Relaxed surfaces of HfTe2 (Fd-3m)

Miller indices refer to the conventional cell with roughly a = 11.2 Å. A slab's termination, or an adsorbate's site, needn't be the most stable one. Unless it was free, the lattice is the bulk crystal's, which may come from another functional.

A (100) slab (8 Hf and 16 Te atoms), relaxed in r2SCAN+rVV10:
24
Lattice="8.0807 0 0 0 8.0807 0 0 0 23.6289" pbc="T T F"
Te 2.02 2.053 7.294
Te 2.02 6.028 7.294
Te 6.061 2.096 7.475
Te 6.061 5.984 7.475
Hf 0.147 4.04 7.825
Hf 3.893 4.04 7.825
Hf 6.061 1.952 10.349
Hf 6.061 6.129 10.349
Te 0.065 0 10.353
Te 3.975 0 10.353
Te 0.012 4.04 10.573
Te 4.028 4.04 10.573
Te 2.02 2.032 13.056
Te 2.02 6.048 13.056
Hf 4.108 0 13.28
Hf 8.013 0 13.28
Te 6.061 2.085 13.276
Te 6.061 5.995 13.276
Hf 2.02 2.168 15.804
Hf 2.02 5.913 15.804
Te 0.076 0 16.154
Te 3.964 0 16.154
Te 0.033 4.04 16.335
Te 4.007 4.04 16.335

A (110) slab (12 Hf and 24 Te atoms), relaxed in r2SCAN+rVV10:
36
Lattice="8.0807 0 0 0 11.4278 0 0 0 27.121" pbc="T T F"
Te 0.215 2.625 7.286
Te 7.865 8.803 7.286
Hf 0 0 8.115
Te 2.015 5.647 9.36
Te 6.066 5.781 9.36
Hf 1.715 2.792 9.641
Hf 6.366 8.636 9.641
Te 2.206 0.043 9.676
Te 5.875 11.384 9.676
Hf 4.04 5.714 11.418
Te 4.008 2.828 11.46
Hf 0 5.714 11.482
Te 4.072 8.6 11.46
Te 7.909 2.832 11.645
Te 0.172 8.596 11.645
Te 2.025 5.743 13.517
Te 6.055 5.684 13.517
Te 6.055 0.03 13.604
Hf 2.079 2.857 13.561
Hf 6.002 8.571 13.561
Te 2.025 11.398 13.604
Te 7.909 2.882 15.476
Te 0.172 8.546 15.476
Hf 0 0 15.639
Hf 4.04 0 15.703
Te 4.008 2.886 15.661
Te 4.072 8.542 15.661
Te 2.206 5.67 17.445
Te 5.875 5.757 17.445
Hf 1.715 2.922 17.48
Hf 6.366 8.506 17.48
Te 2.015 0.067 17.761
Te 6.066 11.361 17.761
Hf 0 5.714 19.006
Te 0.215 3.089 19.835
Te 7.865 8.339 19.835

A (111) slab (16 Hf and 32 Te atoms), relaxed in r2SCAN+rVV10:
48
Lattice="8.0807 0 0 0 13.9962 0 0 0 28.1957" pbc="T T F"
Hf 2.02 1.104 8.155
Te 2.02 5.814 9.047
Te 0.053 9.352 9.127
Te 3.988 9.352 9.127
Te 6.061 12.845 9.104
Te 4.119 2.367 9.169
Te 8.002 2.367 9.169
Te 6.061 5.737 9.176
Te 2.02 12.65 9.199
Hf 4.097 7.046 10.668
Hf 8.024 7.046 10.668
Hf 6.061 10.365 10.662
Hf 2.02 3.658 10.917
Hf 4.119 13.891 10.957
Hf 8.002 13.891 10.957
Te 2.02 1.177 12.471
Te 6.061 1.237 12.476
Te 4.093 4.652 12.469
Te 8.028 4.652 12.469
Te 2.02 8.215 12.452
Te 6.061 8.154 12.475
Te 0.036 11.593 12.491
Te 4.004 11.593 12.491
Hf 2.02 5.928 14.013
Hf 6.061 12.733 14.183
Te 0.053 0.013 15.727
Te 3.987 0.013 15.727
Te 2.02 3.428 15.72
Te 6.061 3.488 15.724
Te 4.076 7.069 15.705
Te 8.045 7.069 15.705
Te 6.061 10.447 15.743
Te 2.02 10.507 15.721
Hf 0.078 4.77 17.239
Hf 3.962 4.77 17.239
Hf 6.061 1.007 17.279
Hf 2.02 8.297 17.534
Hf 0.057 11.616 17.528
Hf 3.983 11.616 17.528
Te 0.078 2.298 19.027
Te 3.962 2.298 19.027
Te 6.061 6.012 18.997
Te 2.02 12.924 19.019
Te 2.02 5.817 19.092
Te 4.093 9.309 19.068
Te 8.028 9.309 19.068
Te 6.061 12.847 19.149
Hf 6.061 3.562 20.041

A (310) slab (24 Hf and 48 Te atoms), relaxed in r2SCAN+rVV10:
72
Lattice="11.4278 0 0 0 18.069 0 0 0 25.8781" pbc="T T F"
Te 3.074 2.248 7.092
Te 1.438 12.442 7.175
Te 8.2 1.885 7.275
Hf 5.631 2.474 8.015
Te 11.359 4.66 8.348
Te 5.898 13.478 8.38
Te 5.555 5.101 8.524
Hf 2.783 4.567 8.708
Hf 3.14 13.622 8.701
Te 8.554 7.375 9.076
Te 8.516 16.246 9.13
Te 2.928 16.343 9.233
Te 2.69 7.362 9.365
Hf 5.838 16.097 9.631
Hf 11.264 7.264 9.7
Hf 8.484 0.879 9.893
Te 11.383 0.889 10.03
Te 11.348 10.016 10.103
Te 5.607 0.838 10.273
Te 5.72 9.843 10.252
Hf 8.639 9.701 10.54
Te 8.413 3.641 11.04
Hf 11.248 3.578 11.02
Te 8.63 12.585 11.115
Hf 5.792 12.487 11.197
Te 2.84 12.554 11.228
Te 2.742 3.62 11.272
Te 11.374 15.324 11.917
Hf 2.826 15.336 12.015
Te 5.648 6.333 12.094
Hf 2.786 6.436 12.171
Te 5.737 15.291 12.228
Te 11.302 6.256 12.258
Te 2.802 0.094 12.684
Hf 11.301 0.023 12.8
Te 8.469 18.003 12.795
Hf 5.587 9.012 13.078
Te 2.756 9.1 13.083
Te 8.516 8.94 13.194
Te 5.588 2.778 13.62
Hf 8.5 2.598 13.707
Te 0.023 11.812 13.65
Te 11.362 2.702 13.784
Hf 8.54 11.767 13.863
Te 5.66 11.779 13.961
Te 8.456 5.414 14.606
Te 8.554 14.55 14.65
Hf 0.078 14.617 14.682
Te 2.7 5.394 14.838
Te 2.916 14.519 14.763
Hf 5.534 5.457 14.858
Hf 2.925 17.403 15.338
Te 11.321 8.197 15.605
Te 0.006 17.261 15.626
Te 5.669 8.145 15.848
Te 5.634 17.087 15.775
Hf 2.77 8.156 15.986
Hf 5.55 1.77 16.179
Hf 0.124 11.007 16.247
Te 8.404 1.672 16.513
Te 8.642 10.761 16.645
Te 2.802 10.857 16.748
Te 2.84 1.659 16.802
Hf 8.497 4.467 17.17
Hf 8.854 13.481 17.177
Te 11.269 3.933 17.355
Te 5.645 4.374 17.53
Te 0.184 13.625 17.499
Hf 11.345 6.56 17.863
Te 2.486 7.149 18.603
Te 7.152 14.661 18.704
Te 8.788 6.786 18.787

A (310) slab (24 Hf and 48 Te atoms), relaxed in r2SCAN+rVV10 with the first 24 atoms held:
72
Lattice="11.4278 0 0 0 18.069 0 0 0 24.993" pbc="T T F"
Te 11.399 8.113 11.114
Te 5.743 17.147 11.114
Hf 2.857 8.131 11.151
Te 5.743 8.149 11.187
Hf 2.857 17.166 11.151
Te 11.399 17.184 11.187
Te 2.828 1.844 12.036
Te 2.886 10.878 12.036
Hf 5.714 1.807 12.054
Te 8.6 1.77 12.072
Hf 0 10.841 12.054
Te 8.542 10.805 12.072
Te 0.029 4.499 12.921
Te 5.685 13.533 12.921
Te 5.685 4.536 12.994
Hf 8.571 4.517 12.957
Te 0.029 13.57 12.994
Hf 8.571 13.552 12.957
Te 8.542 7.264 13.843
Te 8.6 16.299 13.843
Hf 0 7.228 13.861
Te 2.886 7.191 13.879
Te 2.828 16.225 13.879
Hf 5.714 16.262 13.861
Te 1.432 5.331 6.274
Te 4.282 14.366 6.274
Te 5.943 6.37 7.44
Te 11.199 15.404 7.44
Hf 3.179 6.495 7.774
Hf 2.535 15.53 7.774
Te 8.536 0.115 8.151
Te 8.605 9.149 8.151
Te 2.795 0.15 8.36
Te 2.919 9.185 8.36
Hf 11.273 0.068 8.62
Hf 5.868 9.103 8.62
Te 11.391 2.815 8.962
Te 5.751 11.849 8.962
Te 5.771 2.676 9.251
Te 11.37 11.711 9.251
Hf 8.676 2.564 9.447
Hf 8.465 11.599 9.447
Hf 5.831 5.358 10.207
Te 8.689 5.411 10.22
Te 8.453 14.446 10.22
Hf 11.31 14.392 10.207
Te 2.888 5.35 10.273
Te 2.826 14.385 10.273
Te 11.38 0.894 14.646
Te 5.762 9.928 14.646
Te 5.751 0.894 14.831
Te 11.391 9.929 14.831
Hf 2.839 0.935 14.939
Hf 2.875 9.969 14.939
Hf 0.068 3.693 15.499
Hf 5.646 12.727 15.499
Te 8.645 3.486 15.723
Te 8.497 12.52 15.723
Te 2.78 3.569 15.838
Te 2.934 12.604 15.838
Hf 8.538 6.302 16.418
Hf 8.603 15.336 16.418
Te 5.793 5.689 16.623
Te 11.349 14.724 16.623
Te 11.397 6.284 16.689
Te 5.745 15.319 16.689
Hf 5.652 8.358 16.936
Hf 0.062 17.392 16.936
Te 3.088 8.95 17.606
Te 2.625 17.984 17.606
Te 8.2 8.663 17.917
Te 8.942 17.698 17.917

A (511) slab (20 Hf and 40 Te atoms), relaxed in r2SCAN+rVV10 with the first 24 atoms held:
60
Lattice="8.0807 0 0 -4.0403 20.9942 0 0 0 25.4857" pbc="T T F"
Hf 0 0 10.799
Hf 4.04 0 10.799
Hf -2.02 10.497 10.799
Te 2.02 1.991 11.332
Te 6.061 1.976 11.388
Te 0.041 12.433 11.377
Te 3.999 12.433 11.377
Hf -2.02 14.385 11.899
Te 2.02 5.8 12.409
Te 0.041 16.337 12.42
Te 3.999 16.337 12.42
Te 6.061 5.784 12.465
Hf 0 7.776 12.998
Hf 4.04 7.776 12.998
Hf -2.02 18.273 12.998
Te 2.02 9.767 13.531
Te 6.061 9.751 13.587
Te 0.041 20.209 13.576
Te 3.999 20.209 13.576
Hf 2.02 1.166 14.098
Te -0.041 3.118 14.62
Te 4.081 3.118 14.62
Te 2.02 13.576 14.609
Te -2.02 13.56 14.664
Te 2.02 11.412 7.666
Te 0.082 1.002 7.927
Te 3.958 1.002 7.927
Hf 2.02 20.347 7.924
Te -2.02 11.301 7.979
Hf 0.106 13.153 8.728
Hf 3.934 13.153 8.728
Te 2.02 15.207 8.716
Hf 6.061 2.96 8.816
Te -0.017 4.816 8.814
Te 4.058 4.816 8.814
Te -2.02 15.107 8.972
Hf 6.061 6.531 9.844
Te -2.02 19.067 10.13
Te 0.018 8.532 10.167
Te 4.022 8.532 10.167
Te 2.02 18.916 10.201
Hf 2.02 5.175 15.279
Hf 0.034 15.58 15.32
Hf 4.006 15.58 15.32
Te -0.044 7.016 15.8
Te 4.085 7.016 15.8
Te 2.02 17.483 15.797
Te -2.02 17.573 15.787
Hf 2.02 9.133 16.227
Te 2.02 0.418 16.886
Te 0.005 10.708 17.152
Te 4.035 10.708 17.152
Hf 2.02 12.739 17.216
Te 6.061 0.342 17.322
Hf -0.129 2.39 17.257
Hf 4.17 2.39 17.257
Te -0.004 14.56 17.949
Te 4.044 14.56 17.949
Te 2.02 4.199 18.057
Te 6.061 4.224 18.164

A (311) slab (24 Hf and 48 Te atoms), relaxed in r2SCAN+rVV10:
72
Lattice="13.9962 0 0 4.6654 15.4733 0 0 0 25.3368" pbc="T T F"
Te 5.944 1.687 7.633
Te 9.79 14.515 7.724
Te 7.705 6.075 8.01
Te 8.87 10.051 8.053
Te 15.293 10.155 8.137
Te 12.865 2.461 8.207
Te 16.291 14.163 8.333
Te 13.943 6.269 8.351
Hf 6.986 8.433 9.036
Hf 9.768 7.622 9.335
Hf 13.831 0.205 9.511
Hf 14.941 3.775 9.525
Hf 16.004 7.814 9.497
Hf 17.16 11.741 9.474
Hf 11.701 15.437 9.472
Te 2.339 1.392 9.769
Te 4.486 9.214 9.907
Te 9.354 1.493 10.026
Te 3.401 5.322 9.984
Te 5.704 13.04 9.964
Te 12.827 12.914 10.068
Te 10.64 5.04 10.171
Te 11.938 9.248 10.2
Hf 12.748 6.678 11.038
Hf 15.034 14.491 11.007
Te 8.163 8.063 11.65
Te 7.009 4.222 11.687
Te 9.346 11.946 11.675
Te 5.729 0.415 11.856
Te 12.716 0.424 12.026
Te 16.17 11.981 12.008
Te 13.943 4.176 12.068
Te 15.119 8.144 12.064
Hf 8.164 1.758 12.668
Hf 2.332 5.609 12.676
Hf 9.369 5.572 12.673
Hf 10.497 9.495 12.668
Hf 4.666 13.381 12.661
Hf 11.625 13.418 12.664
Te 3.612 3.093 13.311
Te 4.824 7.009 13.328
Te 5.876 10.846 13.273
Te 7.051 14.814 13.269
Te 10.6 3.101 13.481
Te 13.985 14.768 13.65
Te 11.648 7.044 13.662
Te 12.831 10.927 13.687
Hf 5.96 4.499 14.33
Hf 8.246 12.312 14.299
Te 9.057 9.742 15.137
Te 10.354 13.95 15.166
Te 6.975 2.023 15.311
Te 8.167 6.076 15.269
Te 15.29 5.95 15.373
Te 16.509 9.776 15.43
Te 17.594 13.668 15.353
Te 13.99 2.125 15.568
Hf 2.498 3.311 15.826
Hf 4.99 11.176 15.84
Hf 6.054 15.215 15.812
Hf 9.293 3.553 15.865
Hf 3.834 7.249 15.863
Hf 11.227 11.368 16.001
Hf 14.009 10.557 16.301
Te 4.703 4.827 17.003
Te 7.051 12.721 16.986
Te 3.464 1.055 17.13
Te 5.702 8.835 17.2
Te 12.124 8.939 17.284
Te 13.289 12.915 17.327
Te 11.204 4.475 17.613
Te 10.385 1.83 17.703
